Relaxed point defects in Ba5Nb2O10 (C2)

Each is one defect in a periodic cell, named by the atoms that it adds and removes. Nearby atoms may have rearranged, and its site needn't be the most stable one. Unless it was free, the lattice is the bulk crystal's, which may come from another functional.

One interstitial O atom (Ba5Nb2O11), relaxed in r2SCAN with the lattice free:
18
Lattice="-0.0008 -6.0279 0.0001 5.1599 -9.0407 -0.0281 -3.4389 18.0815 9.233" pbc="T T T"
O 0.052 -3.095 0.14
Nb 1.662 -3.097 1.348
O 3.447 -9.121 2.083
Ba 3.358 -6.11 2.109
O 1.057 -4.494 2.46
O 1.058 -1.694 2.456
Ba -0.192 -0.083 4.131
O -1.297 3.669 4.626
O -1.297 8.223 4.626
Ba 1.419 2.931 5.054
O -1.651 5.948 6.757
O 0.83 4.575 6.936
O 0.83 7.322 6.941
Ba -1.888 8.959 7.089
Nb -0.163 5.946 7.867
Ba 1.606 8.958 9.145
O -0.912 10.525 9.15
O -0.915 13.426 9.153
